Relaxed structures from a DFT study of these cases:
- Al on Nb's site in Al3Nb (I4/mmm)
- Nb vacancy in Al3Nb (I4/mmm)
- Al vacancy in Al3Nb (I4/mmm)
- Nb on Al's site in Al3Nb (I4/mmm)
- Nb on Al's site paired with interstitial Al in Al3Nb (I4/mmm)
- interstitial Nb in Al3Nb (I4/mmm)

They can include metastable forms and reference structures, such as a clean host or a free molecule. Learned potentials proposed many of the starting structures, and made any amorphous part.

A periodic cell (Al82Nb26), relaxed in r2SCAN:
108
Lattice="0 -11.5036 0 -11.5036 0 0 5.7518 -5.7518 -12.8679" pbc="T T T"
Al -3.835 -15.345 -12.865
Al -3.835 -11.504 -12.851
Al 0.007 -11.504 -12.865
Al 3.827 -11.504 -12.867
Al -3.835 -7.662 -12.866
Nb -5.748 -13.418 -12.841
Nb -1.921 -13.417 -12.841
Nb -5.748 -9.59 -12.841
Nb -1.921 -9.59 -12.841
Al -5.765 -15.352 -10.717
Al -1.904 -15.351 -10.717
Al 1.917 -15.346 -10.73
Al -3.835 -13.46 -10.711
Al 0.013 -13.434 -10.717
Al 3.821 -13.434 -10.717
Al -5.791 -11.504 -10.712
Al -1.879 -11.504 -10.71
Al 1.917 -11.504 -10.735
Al 0.013 -9.573 -10.717
Al 3.821 -9.573 -10.718
Al -3.835 -9.547 -10.712
Al -5.765 -7.656 -10.718
Al -1.904 -7.656 -10.717
Al 1.917 -7.661 -10.73
Al -3.834 -5.752 -10.735
Al 0.008 -5.752 -10.73
Al 3.826 -5.752 -10.73
Al -5.769 -13.439 -8.579
Al -1.902 -13.436 -8.579
Al 1.917 -13.436 -8.579
Al -3.841 -11.499 -8.579
Nb 0.022 -11.504 -8.579
Nb 3.813 -11.504 -8.579
Al -5.771 -9.567 -8.579
Al -1.899 -9.57 -8.579
Al 1.917 -9.571 -8.579
Nb 0.013 -7.656 -8.579
Nb 3.821 -7.655 -8.579
Nb -3.834 -7.648 -8.579
Al -5.767 -5.752 -8.579
Al -1.902 -5.752 -8.579
Al 1.917 -5.751 -8.579
Nb -3.834 -3.856 -8.579
Nb 0.013 -3.847 -8.579
Nb 3.821 -3.848 -8.579
Al -3.835 -13.459 -6.447
Al -7.682 -13.434 -6.44
Al 0.013 -13.434 -6.441
Al -5.791 -11.504 -6.445
Al -1.879 -11.504 -6.447
Al 1.917 -11.504 -6.423
Al -7.683 -9.573 -6.44
Al 0.013 -9.573 -6.44
Al -3.835 -9.547 -6.446
Al -5.766 -7.656 -6.44
Al -1.904 -7.656 -6.44
Al 1.917 -7.661 -6.428
Al -7.678 -5.752 -6.428
Al -3.835 -5.752 -6.423
Al 0.008 -5.752 -6.428
Al -5.765 -3.848 -6.44
Al -1.904 -3.848 -6.441
Al 1.917 -3.843 -6.428
Nb -5.748 -13.418 -4.316
Nb -1.921 -13.417 -4.316
Al -7.676 -11.504 -4.291
Al -3.835 -11.504 -4.307
Al 0.007 -11.504 -4.292
Nb -9.586 -9.582 -4.282
Nb -5.749 -9.59 -4.316
Nb -1.921 -9.59 -4.316
Al -7.668 -7.67 -4.284
Al -3.835 -7.662 -4.291
Al -0.001 -7.67 -4.284
Nb -9.587 -5.752 -4.272
Nb -5.756 -5.752 -4.282
Nb -1.913 -5.752 -4.282
Al -7.668 -3.834 -4.284
Al -3.835 -3.842 -4.292
Al -0.001 -3.834 -4.284
Nb -9.586 -1.922 -4.281
Al -5.749 -11.504 -2.153
Al -1.92 -11.504 -2.153
Al -3.835 -9.589 -2.153
Al -3.835 -1.914 -2.153
Al -9.586 -11.504 -2.145
Al -7.67 -9.587 -2.145
Al 0 -9.587 -2.145
Al -9.587 -7.666 -2.136
Al -5.751 -7.669 -2.145
Al -1.918 -7.669 -2.145
Al -7.672 -5.752 -2.136
Al -3.835 -5.752 -2.145
Al 0.003 -5.752 -2.137
Al -9.586 -3.838 -2.137
Al -5.751 -3.835 -2.145
Al -1.918 -3.835 -2.145
Al -7.67 -1.917 -2.145
Al 0.001 -1.917 -2.145
Nb -7.665 -11.504 -0.008
Nb -3.835 -11.504 -0.018
Nb -0.005 -11.504 -0.008
Al -5.753 -9.585 -0.005
Al -1.916 -9.586 -0.005
Nb -3.835 -7.674 -0.008
Nb -3.835 -3.83 -0.008
Al -5.753 -1.918 -0.005
Al -1.917 -1.918 -0.006

A periodic cell (Al80Nb28), relaxed in r2SCAN:
108
Lattice="0 -11.5036 0 -11.5036 0 0 5.7518 -5.7518 -12.8679" pbc="T T T"
Nb -5.748 -13.416 -12.854
Nb -1.922 -13.416 -12.853
Al -3.835 -11.504 -12.851
Nb -5.748 -9.591 -12.853
Nb -1.922 -9.591 -12.853
Al -5.753 -15.338 -10.723
Al -1.917 -15.338 -10.723
Al 1.917 -15.34 -10.737
Al -3.835 -13.419 -10.71
Al -0.001 -13.422 -10.723
Al 3.835 -13.422 -10.723
Al -5.751 -11.504 -10.71
Al -1.919 -11.504 -10.71
Al 1.917 -11.504 -10.723
Al -3.835 -9.588 -10.71
Al -0.001 -9.586 -10.723
Al 3.835 -9.586 -10.723
Al -5.753 -7.67 -10.723
Al -1.917 -7.67 -10.723
Al 1.917 -7.668 -10.736
Al -3.835 -5.752 -10.723
Al 0.001 -5.752 -10.736
Al 3.833 -5.752 -10.736
Nb 0.004 -15.343 -8.593
Nb 3.829 -15.343 -8.593
Al -5.756 -13.425 -8.57
Al -1.914 -13.425 -8.569
Al 1.917 -13.422 -8.578
Nb -7.667 -11.504 -8.571
Nb -0.003 -11.504 -8.571
Al -5.756 -9.582 -8.57
Al -1.914 -9.582 -8.569
Al 1.917 -9.585 -8.578
Nb -3.835 -7.672 -8.571
Nb 0.004 -7.665 -8.593
Nb 3.829 -7.665 -8.593
Al -5.754 -5.752 -8.578
Al -1.916 -5.752 -8.578
Al 1.917 -5.752 -8.595
Nb -3.835 -3.832 -8.571
Nb -3.835 -11.504 -8.534
Al -3.835 -13.454 -6.412
Al -7.684 -13.435 -6.434
Al 0.014 -13.435 -6.434
Al -5.785 -11.503 -6.411
Al -1.885 -11.504 -6.411
Al 1.917 -11.504 -6.43
Al -7.684 -9.572 -6.434
Al -3.835 -9.553 -6.411
Al 0.013 -9.572 -6.434
Al -5.766 -7.655 -6.434
Al -1.904 -7.655 -6.434
Al 1.917 -7.66 -6.444
Al -7.679 -5.752 -6.444
Al -3.835 -5.752 -6.43
Al 0.008 -5.752 -6.444
Al -5.767 -3.849 -6.434
Al -1.904 -3.849 -6.434
Al 1.917 -3.844 -6.444
Al -7.673 -11.504 -4.29
Nb -3.835 -11.504 -4.289
Al 0.003 -11.504 -4.289
Nb 1.917 -9.584 -4.289
Nb -5.807 -9.532 -4.289
Nb -1.864 -9.532 -4.289
Al -3.835 -7.666 -4.288
Al -7.69 -7.649 -4.289
Al 0.02 -7.648 -4.29
Nb -5.754 -5.752 -4.289
Nb -1.916 -5.752 -4.289
Nb 1.917 -5.752 -4.289
Al -7.69 -3.855 -4.289
Al 0.02 -3.855 -4.289
Al -3.835 -3.838 -4.291
Nb -5.807 -1.972 -4.289
Nb -1.863 -1.972 -4.289
Nb 1.917 -1.919 -4.289
Al -5.785 -11.504 -2.167
Al -1.885 -11.504 -2.167
Al -3.835 -9.554 -2.167
Al -3.835 -1.951 -2.167
Al -9.587 -11.504 -2.148
Al -7.684 -9.572 -2.144
Al 0.014 -9.572 -2.144
Al -9.587 -7.66 -2.135
Al -5.767 -7.655 -2.144
Al -1.904 -7.655 -2.144
Al -7.678 -5.752 -2.135
Al -3.835 -5.752 -2.149
Al 0.008 -5.752 -2.135
Al -9.587 -3.843 -2.135
Al -5.766 -3.849 -2.145
Al -1.904 -3.849 -2.145
Al -7.684 -1.932 -2.144
Al 0.014 -1.932 -2.144
Nb -7.667 -11.504 -0.007
Nb -3.835 -11.504 -0.044
Nb -0.003 -11.504 -0.007
Al -9.587 -9.585 0
Al -5.756 -9.583 -0.009
Al -1.914 -9.583 -0.009
Nb -3.835 -7.672 -0.007
Al -5.754 -5.752 0
Al -1.916 -5.752 0
Nb -3.835 -3.832 -0.007
Al -9.587 -1.919 0
Al -5.756 -1.921 -0.009
Al -1.914 -1.921 -0.008

A periodic cell (Al80Nb28), relaxed in r2SCAN:
108
Lattice="0 -11.5036 0 -11.5036 0 0 5.7518 -5.7518 -12.8679" pbc="T T T"
Nb -1.919 -13.42 -12.867
Nb -1.919 -9.586 -12.867
Al -5.758 -15.337 -10.725
Al -1.919 -15.344 -10.729
Al 1.921 -15.337 -10.725
Al -3.826 -13.435 -10.729
Al -0.011 -13.435 -10.729
Al 3.833 -13.423 -10.72
Al -5.756 -11.503 -10.72
Al -1.918 -11.503 -10.748
Al 1.919 -11.503 -10.72
Al -3.826 -9.572 -10.729
Al -0.011 -9.572 -10.729
Al 3.833 -9.584 -10.72
Al -5.758 -7.67 -10.725
Al -1.919 -7.663 -10.729
Al 1.921 -7.67 -10.725
Al -3.839 -5.752 -10.729
Al 0.002 -5.752 -10.729
Al 3.833 -5.752 -10.726
Al -5.762 -13.431 -8.571
Al -1.919 -13.433 -8.562
Al 1.925 -13.431 -8.571
Nb -7.67 -11.503 -8.566
Nb -3.836 -11.503 -8.555
Nb -0.001 -11.503 -8.555
Al -5.762 -9.576 -8.571
Al -1.919 -9.574 -8.562
Al 1.925 -9.576 -8.571
Nb -3.845 -7.659 -8.591
Nb 0.008 -7.659 -8.591
Nb 3.833 -7.667 -8.579
Al -5.757 -5.752 -8.589
Al -1.919 -5.752 -8.603
Al 1.92 -5.752 -8.589
Nb -3.845 -3.845 -8.591
Nb 0.008 -3.844 -8.591
Nb 3.833 -3.837 -8.579
Al -1.918 -7.66 -6.465
Al -1.919 -3.843 -6.465
Al -3.874 -13.459 -6.434
Al 0.037 -13.459 -6.434
Al -7.67 -13.428 -6.424
Al -5.761 -11.503 -6.402
Nb -1.919 -11.503 -6.434
Al 1.925 -11.503 -6.402
Al -7.67 -9.579 -6.424
Al -3.874 -9.548 -6.434
Al 0.037 -9.548 -6.434
Al -5.764 -7.658 -6.434
Al 1.927 -7.658 -6.434
Al -7.67 -5.752 -6.434
Al -3.843 -5.752 -6.443
Al 0.006 -5.752 -6.443
Al -5.764 -3.845 -6.434
Al 1.927 -3.845 -6.434
Nb -1.918 -13.42 -4.312
Al -7.67 -11.503 -4.264
Al -3.848 -11.503 -4.305
Al 0.011 -11.503 -4.305
Nb -9.577 -9.577 -4.276
Nb -5.763 -9.577 -4.276
Nb -1.919 -9.586 -4.312
Al -7.67 -7.665 -4.278
Al -3.846 -7.66 -4.296
Al 0.009 -7.66 -4.296
Nb -9.585 -5.752 -4.288
Nb -5.755 -5.752 -4.288
Nb -1.919 -5.752 -4.301
Al -7.67 -3.838 -4.278
Al -3.846 -3.844 -4.296
Al 0.009 -3.844 -4.296
Nb -9.577 -1.927 -4.276
Nb -5.763 -1.927 -4.276
Al -9.582 -11.503 -2.138
Al -5.759 -11.503 -2.138
Al -1.919 -11.503 -2.119
Al -7.67 -9.582 -2.138
Al -3.85 -9.595 -2.138
Al 0.013 -9.595 -2.138
Al -9.588 -7.664 -2.143
Al -5.752 -7.664 -2.143
Al -1.919 -7.667 -2.147
Al -7.67 -5.752 -2.141
Al -3.838 -5.752 -2.147
Al 0.001 -5.752 -2.147
Al -9.588 -3.839 -2.143
Al -5.752 -3.839 -2.143
Al -1.919 -3.837 -2.147
Al -7.67 -1.921 -2.138
Al -3.85 -1.908 -2.138
Al 0.013 -1.908 -2.138
Al -9.586 -9.587 0
Al -5.754 -9.587 0
Al -1.919 -9.586 0
Nb -3.834 -7.667 0
Nb -0.003 -7.667 0
Al -9.587 -5.752 0.001
Al -5.753 -5.752 0.001
Al -1.919 -5.752 0
Nb -3.834 -3.836 0
Nb -0.003 -3.836 0
Al -9.586 -1.916 0
Al -5.754 -1.916 0
Al -1.919 -1.917 0
Nb -7.67 0 0
Nb -3.836 0 -0.001
Nb -0.002 0 -0.001

A periodic cell (Al81Nb28), relaxed in r2SCAN:
109
Lattice="0 -11.5036 0 -11.5036 0 0 5.7518 -5.7518 -12.8679" pbc="T T T"
Al -3.838 -15.328 -12.86
Nb -5.745 -13.41 -12.855
Nb -1.93 -13.414 -12.861
Al 3.844 -11.504 -12.851
Nb -5.745 -9.598 -12.855
Nb -1.93 -9.594 -12.861
Al -3.839 -7.68 -12.86
Al -0.019 -15.323 -12.824
Al 3.848 -15.324 -12.833
Nb 1.916 -13.399 -12.844
Al -3.835 -11.504 -12.848
Al -0.016 -11.504 -12.849
Nb 1.916 -9.608 -12.844
Al -0.019 -7.685 -12.824
Al 3.849 -7.683 -12.833
Nb -5.733 -5.752 -12.85
Nb -1.94 -5.752 -12.845
Al -5.756 -15.338 -10.721
Al -1.92 -15.342 -10.722
Al 1.923 -15.346 -10.727
Al -3.835 -13.423 -10.717
Al -0.003 -13.431 -10.725
Al 3.836 -13.426 -10.718
Al -5.761 -11.504 -10.712
Al -1.918 -11.504 -10.725
Al 1.926 -11.504 -10.72
Al -3.836 -9.585 -10.717
Al -0.003 -9.576 -10.725
Al 3.836 -9.581 -10.718
Al -5.756 -7.669 -10.721
Al -1.92 -7.665 -10.722
Al 1.923 -7.661 -10.727
Al -3.837 -5.752 -10.723
Al 0.003 -5.752 -10.727
Al 3.834 -5.752 -10.729
Al 1.937 -13.457 -8.583
Al -5.779 -13.447 -8.597
Al -1.9 -13.445 -8.628
Nb 0.081 -11.503 -8.617
Nb 3.808 -11.504 -8.58
Al -5.779 -9.561 -8.597
Al -1.9 -9.562 -8.629
Al 1.937 -9.55 -8.583
Nb 3.832 -7.652 -8.578
Nb -3.845 -7.639 -8.599
Nb 0.019 -7.644 -8.593
Al -5.76 -5.752 -8.584
Al -1.91 -5.752 -8.594
Al 1.921 -5.752 -8.588
Nb -3.845 -3.865 -8.599
Nb 0.019 -3.86 -8.593
Nb 3.832 -3.852 -8.579
Nb -3.873 -11.504 -8.536
Nb -1.763 -11.503 -6.671
Al -3.81 -13.606 -6.555
Al -3.81 -9.401 -6.555
Al -5.989 -11.504 -6.523
Al -1.886 -7.632 -6.452
Al -1.886 -3.872 -6.452
Al -7.708 -13.465 -6.425
Al 0.038 -13.492 -6.433
Al 1.902 -11.504 -6.417
Al -7.708 -9.542 -6.425
Al 0.038 -9.516 -6.433
Al -5.78 -7.651 -6.432
Al 1.918 -7.645 -6.428
Al -7.676 -5.752 -6.424
Al -3.841 -5.752 -6.436
Al 0.015 -5.752 -6.432
Al -5.78 -3.852 -6.432
Al 1.918 -3.859 -6.428
Al -3.86 -11.504 -5.362
Al -0.023 -11.504 -4.404
Nb -5.715 -13.367 -4.271
Nb -1.985 -13.385 -4.268
Al -7.691 -11.504 -4.27
Nb -9.58 -9.576 -4.276
Nb -5.715 -9.64 -4.271
Nb -1.985 -9.622 -4.269
Al -7.664 -7.676 -4.285
Al -3.846 -7.66 -4.306
Al -0.012 -7.679 -4.291
Nb -5.761 -5.752 -4.285
Nb -1.918 -5.752 -4.284
Nb 1.913 -5.752 -4.285
Al -7.664 -3.828 -4.285
Al -3.846 -3.844 -4.306
Al -0.012 -3.825 -4.291
Nb -9.58 -1.928 -4.276
Al -3.842 -11.504 -3.07
Al -9.599 -11.504 -2.149
Al -7.709 -9.544 -2.133
Al 0.036 -9.547 -2.143
Al -9.592 -7.648 -2.142
Al -5.801 -7.632 -2.135
Al -1.876 -7.641 -2.14
Al -7.692 -5.752 -2.142
Al -3.837 -5.752 -2.142
Al 0.013 -5.752 -2.14
Al -9.592 -3.856 -2.142
Al -5.801 -3.871 -2.135
Al -1.876 -3.863 -2.14
Al -7.709 -1.96 -2.133
Al 0.036 -1.957 -2.143
Al -5.996 -11.504 -2.02
Al -1.675 -11.504 -2.028
Al -3.845 -9.345 -2.019
Al -3.845 -2.158 -2.019
Nb -3.838 -11.504 -0.045

A periodic cell (Al81Nb28), relaxed in r2SCAN:
109
Lattice="0 -11.5036 0 -11.5036 0 0 5.7518 -5.7518 -12.8679" pbc="T T T"
Al -3.829 -15.346 -12.761
Al -0.007 -15.347 -12.76
Al -3.829 -7.665 -12.76
Al -0.007 -7.664 -12.76
Al -5.843 -15.251 -10.724
Al 2.007 -15.251 -10.724
Al -1.918 -14.871 -10.721
Al 3.834 -13.378 -10.722
Al -3.925 -13.333 -10.724
Al 0.089 -13.333 -10.724
Al -5.797 -11.506 -10.722
Al -1.918 -11.506 -10.72
Al 1.961 -11.506 -10.722
Al -3.925 -9.678 -10.724
Al 0.089 -9.678 -10.724
Al 3.834 -9.633 -10.722
Al -1.918 -8.141 -10.721
Al -5.842 -7.76 -10.724
Al 2.007 -7.761 -10.724
Al -4.305 -5.753 -10.722
Al 0.469 -5.754 -10.721
Al 3.834 -5.754 -10.72
Nb -1.918 -5.754 -10.377
Nb -7.67 -15.321 -8.565
Nb -7.67 -11.506 -8.569
Nb -3.855 -11.506 -8.565
Nb 0.019 -11.506 -8.565
Nb -7.67 -7.691 -8.565
Nb -3.816 -7.651 -8.618
Nb -0.02 -7.652 -8.618
Nb -3.816 -3.856 -8.618
Nb -0.02 -3.856 -8.618
Al -5.754 -13.421 -8.534
Al -1.918 -13.391 -8.498
Al 1.918 -13.421 -8.534
Al -5.754 -9.59 -8.534
Al -1.918 -9.62 -8.498
Al 1.918 -9.59 -8.534
Al -5.784 -5.754 -8.498
Al 1.949 -5.754 -8.497
Al -1.918 -5.754 -7.904
Al -7.67 -13.411 -6.417
Al -3.855 -13.408 -6.426
Al 0.019 -13.408 -6.426
Al -5.764 -11.506 -6.417
Al -1.918 -11.506 -6.412
Al 1.929 -11.506 -6.417
Al -7.67 -9.6 -6.417
Al -3.856 -9.604 -6.426
Al 0.019 -9.604 -6.426
Al -1.918 -7.766 -6.356
Al -5.768 -7.691 -6.426
Al 1.932 -7.691 -6.426
Al -7.67 -5.754 -6.412
Al -3.93 -5.754 -6.356
Al 0.093 -5.754 -6.356
Al -5.768 -3.816 -6.426
Al 1.932 -3.816 -6.426
Al -1.918 -3.742 -6.356
Al -3.839 -11.506 -4.27
Al 0.003 -11.506 -4.27
Nb -9.585 -9.59 -4.287
Nb -5.755 -9.591 -4.287
Nb -1.918 -9.59 -4.293
Al -7.67 -7.675 -4.27
Al -3.845 -7.681 -4.261
Al 0.009 -7.681 -4.261
Nb -5.754 -5.754 -4.293
Nb -1.918 -5.754 -4.304
Nb 1.918 -5.754 -4.293
Al -7.67 -3.832 -4.269
Al -3.845 -3.827 -4.261
Al 0.009 -3.827 -4.261
Nb -9.585 -1.917 -4.287
Nb -5.755 -1.917 -4.287
Nb -1.918 -1.918 -4.293
Al -7.67 -11.506 -4.231
Al -1.918 -11.506 -2.157
Al -1.918 -7.671 -2.154
Al -7.67 -5.754 -2.157
Al -3.835 -5.754 -2.154
Al -0.001 -5.754 -2.155
Al -1.918 -3.837 -2.154
Al -9.605 -11.505 -2.143
Al -5.734 -11.506 -2.143
Al -7.67 -9.57 -2.143
Al -3.844 -9.585 -2.145
Al 0.008 -9.585 -2.145
Al -9.591 -7.68 -2.145
Al -5.749 -7.68 -2.145
Al -9.591 -3.828 -2.145
Al -5.749 -3.828 -2.145
Al -7.67 -1.937 -2.143
Al -3.844 -1.923 -2.145
Al 0.008 -1.923 -2.145
Nb -7.67 -11.505 -0.045
Nb -3.782 -11.506 -0.042
Nb -0.054 -11.506 -0.042
Al -1.918 -9.571 -0.029
Nb -3.825 -7.661 -0.011
Nb -0.011 -7.661 -0.011
Nb -7.67 -7.618 -0.042
Al -9.604 -5.754 -0.029
Al -5.735 -5.754 -0.029
Al -1.918 -5.754 -0.041
Nb -7.67 -3.89 -0.042
Nb -3.825 -3.846 -0.011
Nb -0.011 -3.847 -0.011
Al -1.918 -1.936 -0.029
